Relaxed structures: Pnma Cr3C(011) on Cmcm ZrSi2(010)

2 cells of Cr3C(011) on 6 of ZrSi2(010), with [100] along [101]; the film is strained by +0.2% and −1.9% in the plane and +1.1% along its normal. The learned potential PET-MAD placed the film on the substrate, for up to three pairs of terminations. DFT then relaxed up to 6 Å on each side of the interface, with the rest of the substrate held and the rest of the film rigid, and the same atoms of each slab alone.

The interface (32 C, 96 Cr, 48 Si and 24 Zr atoms), relaxed in r2SCAN+rVV10:
200
Lattice="3.6636 3.682 0 -10.9909 11.0461 0 0 0 40.96" pbc="T T F"
Zr -0.92 3.681 6.574
Zr 2.744 3.681 6.574
Zr -4.583 7.363 6.574
Zr -0.92 7.363 6.574
Zr -8.247 11.045 6.574
Zr -4.583 11.045 6.574
Si 0.914 1.838 6.911
Si -2.75 5.52 6.911
Si 0.914 5.52 6.911
Si -6.413 9.202 6.911
Si -2.75 9.202 6.911
Si -6.413 12.884 6.911
Si -0.917 1.84 8.598
Si -4.581 5.522 8.598
Si -0.917 5.522 8.598
Si -8.244 9.204 8.598
Si -4.581 9.204 8.598
Si -8.244 12.886 8.598
Zr -2.749 3.68 9.506
Zr 0.915 3.68 9.506
Zr -6.413 7.362 9.506
Zr -2.749 7.362 9.506
Zr -10.076 11.044 9.506
Zr -6.413 11.044 9.506
Si 0.916 1.841 11.617
Si -0.916 3.682 11.619
Si 2.748 3.682 11.619
Si -2.748 5.523 11.617
Si 0.916 5.523 11.617
Si -4.58 7.364 11.619
Si -0.916 7.364 11.619
Si -6.411 9.205 11.617
Si -2.748 9.205 11.617
Si -8.243 11.046 11.619
Si -4.58 11.046 11.619
Si -6.411 12.887 11.617
Zr -0.916 1.841 13.756
Zr -4.58 5.523 13.756
Zr -0.916 5.523 13.756
Zr -8.243 9.205 13.756
Zr -4.58 9.205 13.756
Zr -8.243 12.887 13.756
Si -2.748 3.682 14.551
Si 0.916 3.682 14.551
Si -6.411 7.364 14.551
Si -2.748 7.364 14.551
Si -10.075 11.046 14.551
Si -6.411 11.046 14.551
Si -0.924 3.665 16.096
Si 2.745 3.693 16.083
Si -4.578 7.364 16.087
Si -0.922 7.362 16.102
Si -8.232 11.057 16.111
Si -4.599 11.062 16.112
Zr 0.907 1.844 16.855
Zr -2.746 5.504 16.862
Zr 0.897 5.504 16.941
Zr -6.42 9.184 16.869
Zr -2.764 9.23 16.866
Zr -6.411 12.93 16.925
Si -6.345 11.043 18.844
Si -1.019 5.732 18.921
Si -2.748 7.439 18.936
Si -0.908 1.676 18.967
Si -4.543 5.583 19.021
Si -6.399 7.245 18.957
Si -8.301 12.983 18.968
Si -10.02 11.247 19.138
Si -2.702 3.675 19.227
Si 0.856 3.607 19.258
Si -7.866 9.219 19.345
Si -4.653 9.199 19.255
Cr -6.407 12.917 20.376
Cr -1.108 7.507 20.668
Cr -0.675 2.856 20.969
Cr -3.883 7.308 20.995
Cr 1.678 1.803 21.063
Cr -0.386 5.165 21.096
Cr -6.101 8.22 21.076
Cr -5.901 10.621 21.086
Cr 3.264 4.064 21.284
Cr -2.272 9.54 21.627
C -9.427 10.897 21.567
C 1.464 5.334 21.75
C -3.923 5.435 21.692
Cr -2.688 3.634 21.759
Cr -8.187 9.132 21.755
C -4.075 10.843 21.81
Cr -7.711 11.434 22.406
Cr -2.19 5.88 22.463
Cr 1.093 3.608 22.551
C -2.74 7.81 22.643
Cr -4.429 9.114 22.609
C -8.259 13.384 22.685
C -0.885 4.081 22.797
C -6.417 9.613 22.796
Cr -6.331 13.556 23.134
Cr -0.792 8.006 23.242
Cr -1.062 2.102 23.263
Cr -6.599 7.642 23.327
Cr 1.108 1.264 23.511
Cr -4.377 6.809 23.54
Cr 0.061 5.745 23.599
Cr -5.451 11.273 23.585
Cr 2.638 3.506 24.339
Cr -2.15 4.258 24.339
Cr -2.839 9.029 24.322
Cr -7.675 9.811 24.333
Cr 0.092 3.498 24.814
Cr -2.139 6.788 24.792
Cr -5.413 9.027 24.823
Cr -7.642 12.319 24.768
C -5.64 12.55 25.15
C -0.117 1.474 25.154
C -5.619 7.003 25.171
C -0.13 7.022 25.164
Cr -4.306 5.289 25.491
Cr 1.596 5.678 25.484
Cr -9.802 10.81 25.487
Cr -3.918 11.205 25.504
Cr 1.533 2.041 26.234
Cr -0.674 5.343 26.23
Cr -3.962 7.564 26.234
Cr -6.169 10.866 26.23
C 1.046 3.979 26.526
C -2.618 5.845 26.508
C -4.449 9.502 26.526
C -8.114 11.368 26.508
Cr -2.831 3.855 26.895
Cr 3.021 4.243 26.924
Cr -8.327 9.378 26.895
Cr -2.475 9.766 26.924
Cr -0.625 3.109 27.363
Cr -1.706 7.481 27.358
Cr -6.121 8.632 27.363
Cr -7.201 13.004 27.358
Cr 0.866 5.278 28.07
Cr -3.881 5.968 28.067
Cr -4.629 10.801 28.07
Cr -9.377 11.491 28.067
Cr 1.63 2.994 28.506
Cr -1.674 5.222 28.533
Cr -3.866 8.517 28.506
Cr -7.169 10.745 28.533
C -1.887 3.232 28.924
C -7.382 8.755 28.924
C -1.89 8.781 28.905
C -7.385 14.304 28.905
Cr -0.542 1.515 29.194
Cr -6.037 7.038 29.194
Cr -0.171 7.412 29.195
Cr -5.666 12.936 29.195
Cr -0.21 3.807 29.919
Cr -2.447 7.091 29.911
Cr -5.705 9.33 29.919
Cr -7.943 12.614 29.911
C 1.117 2.086 30.276
C -0.73 5.746 30.279
C -4.379 7.609 30.276
C -6.225 11.269 30.279
Cr -4.631 5.595 30.648
Cr -10.127 11.118 30.648
Cr 1.271 6 30.662
Cr -4.224 11.523 30.662
Cr 1.984 3.726 31.131
Cr -2.369 4.876 31.132
Cr -3.511 9.249 31.131
Cr -7.865 10.399 31.132
Cr -0.209 2.236 31.811
Cr -0.892 7.081 31.809
Cr -5.704 7.759 31.811
Cr -6.388 12.604 31.809
Cr -0.131 4.776 32.191
Cr -3.418 6.994 32.185
Cr -5.626 10.299 32.191
Cr -8.913 12.517 32.185
C -3.604 5.007 32.745
C 1.849 4.966 32.747
C -9.1 10.53 32.745
C -3.646 10.489 32.747
Cr -2.311 3.29 33.002
Cr 3.559 3.662 32.997
Cr -7.806 8.813 33.002
Cr -1.937 9.185 32.997
Cr 1.315 3.176 33.721
Cr -1.827 5.545 33.725
Cr -4.18 8.699 33.721
Cr -7.322 11.068 33.725
C -0.637 3.819 33.916
C -2.459 7.502 33.904
C -6.132 9.342 33.916
C -7.954 13.025 33.904
Cr -0.677 1.868 34.31
Cr -6.173 7.391 34.31
Cr -0.514 7.544 34.31
Cr -6.009 13.067 34.31
Cr 0.496 5.395 34.438
Cr -4.033 6.369 34.435
Cr -4.999 10.918 34.438
Cr -9.528 11.892 34.435

The strained slab of Pnma Cr3C(011) alone (32 C and 96 Cr atoms), relaxed in r2SCAN+rVV10:
128
Lattice="3.6636 3.682 0 -10.9909 11.0461 0 0 0 26.88" pbc="T T F"
Cr 1.631 1.716 6.848
Cr -0.553 2.758 6.762
Cr -0.365 5.239 6.841
Cr -3.865 7.239 6.847
Cr -1.394 7.437 6.759
Cr -6.048 8.281 6.762
Cr -5.86 10.762 6.841
Cr -6.89 12.96 6.759
C -3.884 5.283 7.158
C 1.581 5.267 7.175
C -9.379 10.806 7.157
C -3.915 10.79 7.176
Cr -0.364 0.385 7.423
Cr -2.697 3.568 7.425
Cr -5.86 5.907 7.423
Cr -8.193 9.091 7.424
Cr 1.06 3.646 8.169
Cr -2.275 5.816 8.164
Cr -4.435 9.169 8.17
Cr -7.771 11.339 8.164
C -0.934 4.112 8.435
C -2.738 7.819 8.435
C -6.429 9.635 8.435
C -8.233 13.343 8.435
Cr -1.14 2.132 8.972
Cr -6.636 7.655 8.972
Cr -0.766 8.031 8.968
Cr -6.262 13.554 8.968
Cr 1.125 1.38 9.35
Cr -4.371 6.902 9.349
Cr -0.014 5.748 9.351
Cr -5.51 11.271 9.351
Cr 2.622 3.562 10.022
Cr -2.191 4.248 10.022
Cr -2.874 9.085 10.022
Cr -7.687 9.771 10.022
Cr 0.068 3.526 10.522
Cr -2.159 6.812 10.507
Cr -5.428 9.05 10.522
Cr -7.654 12.335 10.507
C -0.166 1.518 10.909
C -5.661 7.041 10.909
C -0.163 7.05 10.904
C -5.659 12.573 10.904
Cr -4.334 5.319 11.21
Cr 1.555 5.705 11.214
Cr -9.83 10.842 11.21
Cr -3.941 11.228 11.214
Cr 1.506 2.066 11.962
Cr -0.701 5.368 11.958
Cr -3.989 7.589 11.962
Cr -6.196 10.891 11.958
C -2.645 5.87 12.236
C -8.141 11.393 12.236
C 1.019 4.003 12.254
C -4.476 9.526 12.254
Cr -2.858 3.879 12.623
Cr -8.354 9.402 12.623
Cr 2.994 4.267 12.652
Cr -2.502 9.79 12.652
Cr -0.653 3.134 13.091
Cr -1.733 7.506 13.086
Cr -6.148 8.657 13.091
Cr -7.228 13.029 13.086
Cr 0.839 5.303 13.798
Cr -3.908 5.993 13.795
Cr -4.656 10.826 13.798
Cr -9.404 11.516 13.795
Cr 1.603 3.019 14.234
Cr -3.893 8.542 14.234
Cr -1.701 5.247 14.261
Cr -7.196 10.77 14.261
C -1.917 8.805 14.633
C -7.412 14.328 14.633
C -1.914 3.256 14.652
C -7.409 8.779 14.652
Cr -0.569 1.539 14.922
Cr -6.065 7.062 14.922
Cr -0.198 7.437 14.924
Cr -5.693 12.96 14.924
Cr -0.237 3.832 15.648
Cr -2.474 7.116 15.639
Cr -5.732 9.355 15.648
Cr -7.97 12.639 15.639
C 1.09 2.111 16.005
C -0.757 5.77 16.007
C -4.406 7.634 16.005
C -6.252 11.293 16.007
Cr -4.658 5.62 16.376
Cr 1.244 6.025 16.39
Cr -10.154 11.143 16.376
Cr -4.251 11.548 16.39
Cr 1.957 3.75 16.859
Cr -2.396 4.9 16.86
Cr -3.538 9.273 16.859
Cr -7.892 10.423 16.86
Cr -0.236 2.261 17.539
Cr -0.92 7.106 17.537
Cr -5.731 7.784 17.539
Cr -6.415 12.629 17.537
Cr -0.158 4.801 17.919
Cr -3.445 7.019 17.913
Cr -5.653 10.324 17.919
Cr -8.941 12.542 17.913
C -3.631 5.031 18.474
C 1.822 4.991 18.475
C -3.673 10.514 18.475
C -9.127 10.554 18.474
Cr -2.338 3.314 18.73
Cr 3.532 3.687 18.725
Cr -7.833 8.838 18.73
Cr -1.964 9.21 18.725
Cr 1.288 3.201 19.449
Cr -4.207 8.724 19.449
Cr -1.854 5.57 19.453
Cr -7.349 11.093 19.453
C -0.664 3.843 19.645
C -2.486 7.526 19.632
C -6.159 9.366 19.645
C -7.981 13.05 19.632
Cr -0.704 1.893 20.038
Cr -6.2 7.416 20.038
Cr -0.541 7.568 20.039
Cr -6.036 13.091 20.039
Cr 0.469 5.42 20.166
Cr -4.06 6.394 20.163
Cr -5.026 10.943 20.166
Cr -9.555 11.917 20.163

The interface (32 C, 96 Cr, 48 Si and 24 Zr atoms), relaxed in r2SCAN+rVV10:
200
Lattice="3.6636 3.682 0 -10.9909 11.0461 0 0 0 43.2" pbc="T T F"
Si -0.919 1.839 7.367
Si -4.582 5.521 7.367
Si -0.919 5.521 7.367
Si -8.246 9.203 7.367
Si -4.582 9.203 7.367
Si -8.246 12.885 7.367
Zr -2.751 3.681 7.956
Zr 0.913 3.681 7.956
Zr -6.414 7.363 7.956
Zr -2.751 7.363 7.956
Zr -10.078 11.045 7.956
Zr -6.414 11.045 7.956
Si 0.916 1.842 10.07
Si -0.918 3.683 10.073
Si 2.746 3.683 10.073
Si -2.748 5.524 10.07
Si 0.916 5.524 10.07
Si -4.581 7.365 10.073
Si -0.918 7.365 10.073
Si -6.412 9.206 10.07
Si -2.748 9.206 10.07
Si -8.245 11.047 10.073
Si -4.581 11.047 10.073
Si -6.412 12.888 10.07
Zr -0.916 1.841 12.221
Zr -4.58 5.523 12.221
Zr -0.916 5.523 12.221
Zr -8.243 9.205 12.221
Zr -4.58 9.205 12.221
Zr -8.243 12.887 12.221
Si -2.748 3.682 13.015
Si 0.916 3.682 13.015
Si -6.411 7.364 13.015
Si -2.748 7.364 13.015
Si -10.075 11.046 13.015
Si -6.411 11.046 13.015
Si -0.916 3.682 14.557
Si 2.748 3.682 14.557
Si -4.58 7.364 14.557
Si -0.916 7.364 14.557
Si -8.243 11.046 14.557
Si -4.58 11.046 14.557
Zr 0.916 1.841 15.351
Zr -2.748 5.523 15.351
Zr 0.916 5.523 15.351
Zr -6.411 9.205 15.351
Zr -2.748 9.205 15.351
Zr -6.411 12.887 15.351
Si -0.979 1.813 17.533
Si -2.765 3.663 17.525
Si 0.822 3.659 17.538
Si -4.576 5.517 17.485
Si -0.949 5.46 17.54
Si -6.383 7.387 17.468
Si -2.696 7.372 17.455
Si -8.225 9.206 17.539
Si -4.549 9.325 17.483
Si -10.101 11.025 17.51
Si -8.262 12.846 17.518
Si -6.388 11.072 17.564
Si 0.775 1.773 19.479
Zr -4.524 7.517 19.469
Zr -0.907 7.268 19.61
Zr 2.606 3.596 19.675
Zr -8.296 10.988 19.73
Zr -4.422 11.134 19.708
Zr -1.086 3.654 19.823
Si -2.934 5.679 20.518
Si -2.527 9.068 20.608
Si -6.582 12.896 20.591
Si -6.181 9.311 20.779
Si 0.61 5.308 21.134
Cr 0.532 1.698 21.769
Cr -5.254 7.15 21.961
Cr -8.355 9.244 21.997
C -1.37 2.168 22.145
Cr -3.043 3.849 22.067
Cr -4.138 9.612 22.198
C -8.746 11.213 22.233
C -3.454 5.801 22.381
Cr -1.412 6.006 22.405
C -7.102 7.69 22.384
Cr -6.797 11.373 22.391
Cr 1.983 3.81 22.516
Cr -0.575 3.825 22.945
Cr -1.512 8.576 22.923
Cr -6.817 14.077 22.875
Cr -6.169 9.236 23.222
Cr -8.988 12.6 23.6
Cr 0.916 5.954 23.684
Cr -3.618 7.144 23.76
Cr -4.685 11.555 23.949
Cr -0.547 1.528 24.107
Cr -8.282 10.391 24.146
Cr -2.76 4.879 24.157
Cr -6.189 6.956 24.203
C 2.894 3.193 24.463
C -0.759 5.055 24.528
C -2.572 8.67 24.62
C -6.347 10.573 24.69
Cr 0.958 3.693 24.803
Cr -1.259 6.988 24.782
Cr -6.799 12.533 24.779
Cr -4.531 9.208 24.856
Cr -10.119 11.104 25.55
Cr -1.291 3.361 25.566
Cr -4.588 5.546 25.608
Cr -6.807 8.86 25.688
C -3.241 3.84 25.844
C -8.768 9.344 25.83
C 0.407 2.011 25.858
C -5.068 7.503 25.855
Cr 0.222 5.534 26.241
Cr -8.59 13.26 26.233
Cr -3.085 7.699 26.302
Cr -5.299 11.041 26.334
Cr 2.424 4.785 26.706
Cr -2.321 5.484 26.72
Cr -3.059 10.272 26.73
Cr -7.841 11.03 26.676
Cr 0.239 3.295 27.422
Cr -0.844 7.667 27.419
Cr -5.256 8.818 27.422
Cr -6.34 13.19 27.419
Cr 1.003 1.011 27.858
Cr -2.301 3.238 27.885
Cr -4.492 6.534 27.858
Cr -7.796 8.761 27.885
C 1.15 4.93 28.276
C -2.516 6.797 28.257
C -4.345 10.453 28.276
C -8.012 12.32 28.257
Cr 2.495 3.213 28.546
Cr -0.797 5.429 28.547
Cr -3.001 8.736 28.546
Cr -6.293 10.952 28.547
Cr -0.837 1.81 29.321
Cr -3.044 5.112 29.317
Cr -6.332 7.333 29.321
Cr -8.539 10.635 29.317
C -1.324 3.747 29.613
C -4.988 5.613 29.595
C -6.819 9.27 29.613
C -10.484 11.136 29.595
Cr 0.651 4.011 30.011
Cr -1.537 7.305 29.982
Cr -4.845 9.534 30.011
Cr -7.033 12.828 29.982
Cr 1.42 1.726 30.445
Cr -4.076 7.25 30.445
Cr 0.668 6.559 30.451
Cr -4.827 12.082 30.451
Cr 2.878 3.917 31.132
Cr -1.491 5.065 31.139
Cr -2.617 9.44 31.132
Cr -6.986 10.588 31.139
Cr -0.776 2.805 31.609
Cr -4.047 5.045 31.624
Cr -6.271 8.328 31.609
Cr -9.542 10.568 31.624
C 1.225 3.056 31.959
C -0.626 6.718 31.975
C -4.271 8.579 31.959
C -6.121 12.241 31.975
Cr 0.714 5.003 32.314
Cr -2.561 7.235 32.308
Cr -4.781 10.525 32.314
Cr -8.057 12.758 32.308
Cr 0.642 1.39 33.031
Cr -2.629 3.624 33.041
Cr -4.854 6.913 33.031
Cr -8.124 9.147 33.041
C -1.274 1.924 33.396
C -3.154 5.551 33.393
C -6.769 7.447 33.396
C -8.649 11.074 33.393
Cr 2.122 3.579 33.725
Cr -1.144 5.824 33.738
Cr -3.374 9.102 33.725
Cr -6.639 11.347 33.738
Cr -0.373 3.559 34.281
Cr -1.123 8.339 34.295
Cr -5.869 9.082 34.281
Cr -6.619 13.862 34.295
Cr 1.065 5.771 34.894
Cr -3.33 6.89 34.885
Cr -4.431 11.294 34.894
Cr -8.826 12.413 34.885
Cr -0.335 1.257 35.293
Cr -2.502 4.582 35.288
Cr -5.831 6.78 35.293
Cr -7.997 10.105 35.288
C 2.893 3.035 35.629
C -0.601 5.035 35.627
C -2.602 8.558 35.629
C -6.096 10.558 35.627
Cr 0.992 3.508 35.904
Cr -1.091 6.94 35.899
Cr -4.503 9.031 35.904
Cr -6.587 12.463 35.899

The strained slab of Pnma Cr3C(011) alone (32 C and 96 Cr atoms), relaxed in r2SCAN+rVV10:
128
Lattice="3.6636 3.682 0 -10.9909 11.0461 0 0 0 28" pbc="T T F"
Cr 0.447 1.596 7.012
Cr -2.945 3.712 7.018
Cr -5.048 7.119 7.012
Cr -8.44 9.235 7.018
C -1.442 2.102 7.292
C -3.453 5.608 7.283
C -6.938 7.625 7.292
C -8.948 11.131 7.283
Cr 1.802 3.878 7.654
Cr -1.55 6.027 7.654
Cr -3.693 9.401 7.654
Cr -7.045 11.55 7.654
Cr -1.462 8.553 8.049
Cr -6.957 14.076 8.049
Cr -0.711 3.781 8.056
Cr -6.206 9.305 8.056
Cr 0.759 6.029 8.692
Cr -3.696 7.077 8.684
Cr -4.736 11.552 8.692
Cr -9.191 12.6 8.683
Cr -0.672 1.546 9.208
Cr -2.901 4.833 9.199
Cr -6.168 7.069 9.209
Cr -8.397 10.356 9.199
C 2.725 3.197 9.56
C -0.882 5.099 9.564
C -2.771 8.72 9.56
C -6.377 10.623 9.564
Cr 0.81 3.724 9.894
Cr -1.406 7.025 9.893
Cr -4.686 9.247 9.894
Cr -6.902 12.548 9.893
Cr -1.447 3.407 10.649
Cr -4.753 5.609 10.646
Cr -6.942 8.931 10.649
Cr -10.249 11.132 10.646
C -3.392 3.901 10.947
C -8.887 9.424 10.947
C 0.252 2.046 10.965
C -5.243 7.569 10.965
Cr 2.249 2.263 11.328
Cr 0.06 5.577 11.323
Cr -3.246 7.786 11.328
Cr -5.436 11.101 11.324
Cr 2.259 4.83 11.784
Cr -2.499 5.564 11.78
Cr -3.236 10.353 11.784
Cr -7.995 11.087 11.78
Cr 0.072 3.364 12.489
Cr -1.012 7.736 12.485
Cr -5.424 8.887 12.489
Cr -6.507 13.259 12.485
Cr 0.835 1.08 12.924
Cr -4.66 6.603 12.924
Cr -2.468 3.308 12.951
Cr -7.964 8.831 12.951
C 0.983 5 13.342
C -2.684 6.867 13.323
C -4.513 10.523 13.342
C -8.179 12.39 13.323
Cr 2.327 3.283 13.612
Cr -0.965 5.499 13.613
Cr -3.168 8.806 13.612
Cr -6.46 11.022 13.613
Cr -1.004 1.879 14.387
Cr -3.211 5.181 14.383
Cr -6.5 7.402 14.387
Cr -8.707 10.704 14.383
C -1.491 3.817 14.679
C -5.156 5.683 14.661
C -6.987 9.34 14.679
C -10.651 11.206 14.661
Cr -1.705 7.375 15.048
Cr -7.201 12.898 15.048
Cr 0.483 4.081 15.077
Cr -5.012 9.604 15.077
Cr 1.252 1.796 15.511
Cr 0.501 6.629 15.517
Cr -4.243 7.319 15.511
Cr -4.995 12.152 15.517
Cr 2.71 3.987 16.198
Cr -1.658 5.135 16.205
Cr -2.785 9.51 16.198
Cr -7.154 10.658 16.205
Cr -0.944 2.875 16.675
Cr -4.215 5.115 16.69
Cr -6.439 8.398 16.675
Cr -9.71 10.638 16.69
C 1.057 3.125 17.025
C -0.794 6.788 17.041
C -4.439 8.648 17.025
C -6.289 12.311 17.041
Cr 0.547 5.072 17.38
Cr -2.729 7.304 17.374
Cr -4.949 10.595 17.38
Cr -8.224 12.827 17.374
Cr 0.474 1.46 18.097
Cr -2.797 3.694 18.107
Cr -5.021 6.983 18.097
Cr -8.292 9.217 18.107
C -1.441 1.993 18.462
C -3.321 5.621 18.459
C -6.937 7.516 18.462
C -8.817 11.144 18.459
Cr 1.954 3.649 18.792
Cr -1.312 5.894 18.804
Cr -3.542 9.172 18.792
Cr -6.807 11.417 18.804
Cr -0.541 3.629 19.347
Cr -6.036 9.152 19.347
Cr -1.291 8.409 19.361
Cr -6.786 13.932 19.361
Cr 0.897 5.84 19.961
Cr -3.498 6.96 19.951
Cr -4.598 11.363 19.961
Cr -8.993 12.483 19.951
Cr -0.503 1.327 20.359
Cr -2.67 4.651 20.354
Cr -5.998 6.849 20.359
Cr -8.165 10.174 20.354
C 2.726 3.105 20.695
C -0.768 5.104 20.693
C -2.77 8.628 20.695
C -6.264 10.627 20.693
Cr 0.825 3.578 20.97
Cr -1.259 7.009 20.965
Cr -4.671 9.101 20.97
Cr -6.754 12.532 20.965

The interface (32 C, 96 Cr, 48 Si and 24 Zr atoms), relaxed in r2SCAN+rVV10:
200
Lattice="3.6636 3.682 0 -10.9909 11.0461 0 0 0 40.96" pbc="T T F"
Zr -0.92 3.681 6.5
Zr 2.744 3.681 6.5
Zr -4.583 7.363 6.5
Zr -0.92 7.363 6.5
Zr -8.247 11.045 6.5
Zr -4.583 11.045 6.5
Si 0.914 1.838 6.838
Si -2.75 5.52 6.838
Si 0.914 5.52 6.838
Si -6.413 9.202 6.838
Si -2.75 9.202 6.838
Si -6.413 12.884 6.838
Si -0.917 1.84 8.525
Si -4.581 5.522 8.525
Si -0.917 5.522 8.525
Si -8.244 9.204 8.525
Si -4.581 9.204 8.525
Si -8.244 12.886 8.525
Zr -2.749 3.68 9.432
Zr 0.915 3.68 9.432
Zr -6.413 7.362 9.432
Zr -2.749 7.362 9.432
Zr -10.076 11.044 9.432
Zr -6.413 11.044 9.432
Si 0.916 1.841 11.544
Si -0.916 3.682 11.546
Si 2.748 3.682 11.546
Si -2.748 5.523 11.544
Si 0.916 5.523 11.544
Si -4.58 7.364 11.546
Si -0.916 7.364 11.546
Si -6.411 9.205 11.544
Si -2.748 9.205 11.544
Si -8.243 11.046 11.546
Si -4.58 11.046 11.546
Si -6.411 12.887 11.544
Zr -0.916 1.841 13.682
Zr -4.58 5.523 13.682
Zr -0.916 5.523 13.682
Zr -8.243 9.205 13.682
Zr -4.58 9.205 13.682
Zr -8.243 12.887 13.682
Si -2.748 3.682 14.477
Si 0.916 3.682 14.477
Si -6.411 7.364 14.477
Si -2.748 7.364 14.477
Si -10.075 11.046 14.477
Si -6.411 11.046 14.477
Si -0.919 3.673 16.048
Si 2.763 3.677 16.044
Si -4.58 7.386 15.978
Si -0.895 7.361 16.038
Si -4.602 11.038 16.033
Si -8.243 11.061 16.051
Zr -2.738 5.543 16.719
Zr -2.723 9.213 16.733
Zr 0.92 1.861 16.823
Zr 0.908 5.496 16.831
Zr -6.452 9.192 16.772
Zr -6.385 12.887 17
Si -4.649 9.041 18.744
Si -2.838 3.819 18.817
Si -6.298 7.265 18.923
Si -2.729 7.454 18.858
Si -8.336 12.989 18.943
Si -0.822 1.817 18.988
Si 0.79 3.527 18.988
Si -4.433 5.738 18.957
Si -1.243 5.544 19.114
Si -8.074 8.982 19.095
Si -9.989 11.355 19.108
Si -6.356 10.784 19.225
Cr 0.834 5.513 20.014
Cr -6.444 13.117 20.308
Cr -1.007 7.705 20.485
Cr -4.226 10.293 20.571
Cr -1.05 3.569 20.771
C -8.278 13.744 20.848
C -2.862 8.401 20.94
C -8.391 8.532 21.01
Cr -6.427 8.859 21.01
Cr -3.158 6.403 21.094
Cr -8.654 11.825 21.11
C -2.93 3.21 21.235
Cr -0.308 0.853 21.299
Cr -5.641 6.433 21.515
Cr -6.356 11.187 21.701
Cr 1.141 3.269 21.82
Cr -0.864 5.735 21.759
Cr -4.209 8.693 22.31
Cr -8.679 9.781 22.452
Cr -3.159 4.386 22.597
Cr 1.398 5.655 22.695
Cr -7.519 13.415 22.702
Cr -1.981 7.93 22.77
Cr -4.128 11.274 22.811
C -0.261 2.202 22.866
C -5.81 7.726 23.085
C -7.68 11.439 23.183
C -2.144 5.995 23.305
Cr -9.644 11.981 23.336
Cr -0.824 4.112 23.423
Cr -4.109 6.467 23.454
Cr -6.347 9.662 23.463
Cr 2.796 4.233 24.07
Cr -2.683 9.761 24.199
Cr -6.01 11.963 24.227
Cr -0.44 6.428 24.25
C -4.583 4.726 24.447
C -10.133 10.261 24.398
C 0.881 4.744 24.465
C -4.631 10.232 24.456
Cr 0.661 2.739 24.718
Cr -4.849 8.243 24.871
Cr -8.168 10.477 24.883
Cr -2.628 4.953 24.959
Cr -1.866 2.668 25.344
Cr -2.606 7.492 25.302
Cr -7.399 8.216 25.329
Cr -8.139 13.046 25.279
Cr -0.396 4.865 26.016
Cr -4.808 6.016 26.02
Cr -5.892 10.388 26.016
Cr -10.304 11.539 26.02
Cr 1.811 4.119 26.483
Cr -0.381 7.414 26.455
Cr -3.684 9.642 26.483
Cr -5.876 12.937 26.455
C 1.598 2.128 26.874
C -2.068 3.995 26.854
C -3.897 7.652 26.874
C -7.564 9.519 26.854
Cr -0.349 2.627 27.145
Cr -2.553 5.935 27.143
Cr -5.845 8.15 27.145
Cr -8.048 11.458 27.143
Cr 1.068 5.992 27.915
Cr -2.22 8.213 27.919
Cr -4.427 11.515 27.915
Cr -7.716 13.736 27.919
C -0.875 0.945 28.21
C -6.371 6.468 28.21
C -0.876 6.494 28.193
C -6.372 12.017 28.193
Cr 1.099 1.21 28.609
Cr -1.09 4.504 28.58
Cr -4.396 6.733 28.609
Cr -6.585 10.027 28.58
Cr 1.116 3.758 29.048
Cr -3.628 4.448 29.043
Cr -4.379 9.281 29.048
Cr -9.123 9.971 29.043
Cr -1.043 2.264 29.737
Cr -2.169 6.639 29.73
Cr -6.538 7.787 29.737
Cr -7.665 12.162 29.73
Cr 3.336 3.686 30.207
Cr 0.065 5.926 30.222
Cr -2.16 9.209 30.207
Cr -5.431 11.449 30.222
C -0.178 3.916 30.573
C -3.823 5.777 30.556
C -5.673 9.44 30.573
C -9.318 11.3 30.556
Cr 1.162 2.201 30.912
Cr -2.113 4.433 30.906
Cr -4.333 7.724 30.912
Cr -7.609 9.956 30.906
Cr 1.483 4.505 31.639
Cr -0.742 7.793 31.628
Cr -4.013 10.028 31.639
Cr -6.237 13.317 31.628
C -2.706 2.749 31.991
C -8.201 8.273 31.991
C -2.657 8.327 31.993
C -8.153 13.85 31.993
Cr -0.696 3.023 32.336
Cr -2.926 6.301 32.323
Cr -6.191 8.546 32.336
Cr -8.421 11.824 32.323
Cr 0.075 0.758 32.879
Cr -0.675 5.537 32.893
Cr -5.421 6.281 32.879
Cr -6.171 11.06 32.893
Cr 1.513 2.969 33.492
Cr -2.882 4.089 33.483
Cr -3.983 8.492 33.492
Cr -8.377 9.612 33.483
Cr 1.61 5.462 33.886
Cr -1.719 7.66 33.891
Cr -3.886 10.985 33.886
Cr -7.214 13.183 33.891
C -0.153 2.233 34.224
C -2.154 5.757 34.227
C -5.648 7.756 34.224
C -7.65 11.28 34.227
Cr -0.643 4.138 34.497
Cr -4.055 6.23 34.501
Cr -6.139 9.661 34.497
Cr -9.55 11.753 34.501
